Relaxed structures from a DFT study of gaseous TiF4(NCMe); name: (acetonitrile)tetrafluorotitanium

They can include metastable forms and fragments. An ion may have rearranged or come apart. Learned potentials proposed many of the starting structures.

The neutral form of TiF4(NCMe) (2 C, 4 F, 3 H, 1 N and 1 Ti atoms, singlet), relaxed in ωB97X-D3(BJ):
11
pbc="F F F"
Ti 0.632 -2.185 0.557
F 1.114 -3.816 0.995
F 1.031 -2.229 -1.16
F 1.71 -1.284 1.624
F -1.073 -2.274 0.998
C -0.701 2.427 -0.616
C -0.313 1.064 -0.282
N -0.008 -0.005 -0.018
H -0.305 3.111 0.136
H -1.789 2.5 -0.639
H -0.298 2.69 -1.595

The cation of TiF4(NCMe) (2 C, 4 F, 3 H, 1 N and 1 Ti atoms, charge +1, doublet), relaxed in ωB97X-D3(BJ):
11
pbc="F F F"
Ti 0.87 -1.973 0.848
F -0.06 -3.364 0.491
F 2.272 -1.838 -0.127
F 1.215 -1.826 2.517
F -2.153 0.734 0.233
C -0.336 1.778 -0.895
C -0.898 0.663 -0.096
N -0.239 -0.346 0.286
H 0.717 1.617 -1.122
H -0.468 2.699 -0.318
H -0.92 1.854 -1.817

The anion of TiF4(NCMe) (2 C, 4 F, 3 H, 1 N and 1 Ti atoms, charge -1, doublet), relaxed in ωB97X-D3(BJ):
11
pbc="F F F"
Ti -1.441 1.47 0.607
F -2.978 2.445 0.969
F 0.307 2.023 0.958
F -1.406 1.283 -1.253
F -1.571 -0.057 1.677
C 0.872 -0.85 -0.343
C 1.798 -1.885 -0.793
N 2.528 -2.7 -1.148
H 0.201 -1.242 0.423
H 1.417 -0.004 0.081
H 0.272 -0.483 -1.178

The neutral form of TiF3(NCMe) (2 C, 3 F, 3 H, 1 N and 1 Ti atoms, doublet), relaxed in ωB97X-D3(BJ):
10
pbc="F F F"
Ti -1.69 -1.608 0.772
F -3.157 -0.696 0.248
F -1.477 -1.629 2.592
F -0.97 -3.1 0.047
C 1.556 1.498 -0.762
C 0.558 0.54 -0.314
N -0.229 -0.211 0.039
H 2.231 1.012 -1.468
H 2.123 1.861 0.096
H 1.056 2.335 -1.251

The cation of TiF3(NCMe) (2 C, 3 F, 3 H, 1 N and 1 Ti atoms, charge +1, singlet), relaxed in ωB97X-D3(BJ):
10
pbc="F F F"
Ti -1.59 -1.538 0.777
F -3.126 -0.953 0.304
F -1.416 -1.608 2.477
F -1.212 -3.028 0.027
C 1.561 1.512 -0.762
C 0.579 0.567 -0.282
N -0.201 -0.183 0.099
H 2.272 0.988 -1.406
H 2.082 1.948 0.094
H 1.051 2.296 -1.328

The anion of TiF3(NCMe) (2 C, 3 F, 3 H, 1 N and 1 Ti atoms, charge -1, singlet), relaxed in ωB97X-D3(BJ):
10
pbc="F F F"
Ti -1.356 -1.498 0.749
F -2.776 -1.729 -0.403
F -1.541 -1.312 2.574
F -0.316 -3.036 0.534
C 1.367 1.482 -0.75
C -0.024 1.24 -0.185
N -0.479 0.165 0.155
H 1.949 0.553 -0.823
H 1.895 2.196 -0.112
H 1.281 1.939 -1.739
